Relaxed structures: Pm-3m TaIr3(111) on P-3m1 CaCd2Sb2(0001)

3 cells of TaIr3(111) on 4 of CaCd2Sb2(0001), with [11-2] along [11-20]; the film is strained by −2.0% and −2.0% in the plane and +0.9% along its normal. The learned potential PET-MAD placed the film on the substrate, for up to three pairs of terminations. DFT then relaxed up to 6 Å on each side of the interface, with the rest of the substrate held and the rest of the film rigid, and the same atoms of each slab alone.

The interface (12 Ca, 24 Cd, 54 Ir, 24 Sb and 18 Ta atoms), relaxed in r2SCAN+rVV10:
132
Lattice="9.3315 0 0 -4.6658 8.0813 0 0 0 48" pbc="T T F"
Cd 2.331 1.348 7.213
Cd 6.997 1.348 7.213
Cd -0.002 5.389 7.213
Cd 4.664 5.389 7.213
Sb -0.002 2.697 7.756
Sb 4.663 2.697 7.756
Sb -2.335 6.738 7.756
Sb 2.33 6.738 7.756
Ca 0.001 0 9.72
Ca 4.666 0 9.72
Ca -2.332 4.041 9.72
Ca 2.333 4.041 9.72
Sb 2.333 1.347 11.491
Sb 6.999 1.347 11.491
Sb 0 5.388 11.491
Sb 4.666 5.388 11.491
Cd 0 2.694 12.505
Cd 4.666 2.694 12.505
Cd -2.333 6.734 12.505
Cd 2.333 6.734 12.505
Cd 2.333 1.347 14.469
Cd 6.999 1.347 14.469
Cd 0 5.388 14.469
Cd 4.666 5.388 14.469
Sb 0 2.694 15.483
Sb 4.666 2.694 15.483
Sb -2.333 6.734 15.483
Sb 2.333 6.734 15.483
Ca 0 0 17.276
Ca 4.666 0 17.276
Ca -2.333 4.041 17.276
Ca 2.333 4.041 17.276
Sb 2.333 1.347 19.07
Sb 6.999 1.347 19.07
Sb 0 5.388 19.07
Sb 4.666 5.388 19.07
Cd 0 2.694 20.084
Cd 4.666 2.694 20.084
Cd -2.333 6.734 20.084
Cd 2.333 6.734 20.084
Cd 2.333 1.347 22.048
Cd 6.999 1.347 22.048
Cd 0 5.388 22.048
Cd 4.666 5.388 22.048
Sb 2.335 6.723 23.046
Sb 0.013 2.675 23.066
Sb 4.657 2.68 23.065
Sb -2.332 6.753 23.052
Ca -2.337 4.081 24.672
Ca 2.315 4.045 24.83
Ca 0.027 8.047 24.806
Ca 4.607 8.035 24.818
Sb -0.463 4.883 27.046
Sb 6.595 0.763 27.126
Sb 2.635 2.028 27.216
Cd -0.254 2.07 27.172
Cd 5.362 3.273 27.199
Sb 4.911 5.992 27.161
Cd -1.93 7.362 27.182
Cd 2.068 5.986 27.265
Ir 3.531 0.671 29.562
Ir 1.195 2.035 29.561
Ir 5.871 2.018 29.591
Ir -1.119 3.414 29.581
Ir 1.193 4.729 29.611
Ir 5.85 4.726 29.613
Ir 3.556 6.077 29.607
Ir -3.465 7.395 29.589
Ir 1.213 7.443 29.602
Ta 8.211 0.68 29.666
Ta 3.529 3.397 29.684
Ta -1.12 6.068 29.685
Ta 1.979 0.68 31.727
Ta 6.647 3.385 31.74
Ir -0.347 2.038 31.828
Ir 4.315 2.04 31.831
Ir 1.977 3.383 31.843
Ta 1.979 6.08 31.751
Ir -0.354 7.433 31.837
Ir 6.655 0.696 31.854
Ir -0.354 4.735 31.867
Ir 4.309 4.73 31.862
Ir -2.683 6.08 31.862
Ir 4.309 7.425 31.868
Ir 0.428 0.691 34.091
Ta 5.09 0.69 34.142
Ir 2.753 2.029 34.083
Ir 7.421 2.041 34.096
Ta 0.423 3.382 34.145
Ir 5.093 3.382 34.094
Ir -1.914 4.727 34.093
Ir 2.754 4.731 34.098
Ir 0.426 6.078 34.101
Ta 5.089 6.078 34.148
Ir -1.911 7.431 34.093
Ir 2.754 7.422 34.099
Ir 3.534 0.689 36.364
Ta 8.199 0.689 36.362
Ir 1.2 2.037 36.364
Ir 5.867 2.036 36.361
Ir -1.132 3.382 36.364
Ta 3.533 3.382 36.362
Ir 1.201 4.73 36.361
Ir 5.866 4.731 36.364
Ta -1.132 6.076 36.362
Ir 3.534 6.076 36.364
Ir -3.465 7.423 36.361
Ir 1.2 7.424 36.364
Ir 6.646 0.688 38.619
Ir -0.353 2.034 38.618
Ir 4.312 2.034 38.619
Ir 1.981 3.382 38.619
Ir -0.354 4.728 38.619
Ir 4.313 4.728 38.618
Ir -2.685 6.075 38.619
Ir -0.353 7.421 38.618
Ir 4.312 7.422 38.619
Ta 1.979 0.688 38.696
Ta 6.644 3.382 38.696
Ta 1.979 6.076 38.696
Ir 0.444 0.685 40.839
Ta 5.094 0.684 40.823
Ir 2.754 2.017 40.838
Ir 7.418 2.046 40.839
Ta 0.429 3.378 40.823
Ir 5.11 3.378 40.839
Ir -1.912 4.711 40.838
Ir 2.752 4.74 40.839
Ir 0.444 6.072 40.839
Ta 5.094 6.072 40.823
Ir -1.914 7.434 40.839
Ir 2.754 7.405 40.838

The strained slab of Pm-3m TaIr3(111) alone (54 Ir and 18 Ta atoms), relaxed in r2SCAN+rVV10:
72
Lattice="9.3315 0 0 -4.6658 8.0813 0 0 0 25.6" pbc="T T F"
Ir 3.502 0.69 7.182
Ta 8.195 0.691 7.199
Ir 1.21 2.014 7.183
Ir 5.876 2.062 7.186
Ir -1.163 3.384 7.183
Ta 3.529 3.385 7.199
Ir 5.876 4.708 7.183
Ir 1.21 4.755 7.186
Ta -1.136 6.079 7.199
Ir 3.502 6.078 7.182
Ir -3.455 7.449 7.186
Ir 1.21 7.402 7.183
Ta 1.975 0.692 9.323
Ta 6.641 3.386 9.323
Ta 1.975 6.08 9.323
Ir 6.641 0.688 9.409
Ir -0.363 2.03 9.414
Ir 4.304 2.037 9.409
Ir 1.975 3.382 9.409
Ir -0.362 4.731 9.409
Ir 4.303 4.724 9.414
Ir -2.69 6.076 9.409
Ir -0.363 7.418 9.414
Ir 4.304 7.425 9.409
Ir 0.417 0.683 11.657
Ta 5.081 0.685 11.689
Ir 2.747 2.03 11.66
Ir 7.412 2.033 11.657
Ta 0.416 3.379 11.689
Ir 5.083 3.377 11.657
Ir -1.919 4.723 11.66
Ir 2.746 4.726 11.657
Ir 0.417 6.071 11.657
Ta 5.081 6.073 11.689
Ir -1.92 7.42 11.657
Ir 2.747 7.417 11.66
Ir 3.525 0.683 13.928
Ta 8.191 0.683 13.927
Ir 1.192 2.031 13.928
Ir 5.858 2.03 13.926
Ir -1.141 3.377 13.928
Ta 3.525 3.377 13.927
Ir 1.192 4.724 13.926
Ir 5.857 4.725 13.928
Ta -1.141 6.07 13.927
Ir 3.525 6.07 13.928
Ir -3.473 7.418 13.926
Ir 1.192 7.419 13.928
Ir 6.638 0.682 16.184
Ir -0.361 2.028 16.183
Ir 4.303 2.029 16.184
Ir 1.972 3.376 16.184
Ir -0.362 4.722 16.184
Ir 4.304 4.722 16.183
Ir -2.694 6.07 16.184
Ir -0.361 7.416 16.183
Ir 4.303 7.416 16.184
Ta 1.97 0.683 16.26
Ta 6.636 3.376 16.26
Ta 1.97 6.07 16.26
Ir 0.435 0.679 18.404
Ta 5.086 0.678 18.388
Ir 2.745 2.011 18.403
Ir 7.409 2.041 18.404
Ta 0.42 3.372 18.388
Ir 5.101 3.373 18.404
Ir -1.92 4.705 18.403
Ir 2.743 4.734 18.404
Ir 0.435 6.066 18.404
Ta 5.086 6.066 18.388
Ir -1.923 7.428 18.404
Ir 2.745 7.399 18.403
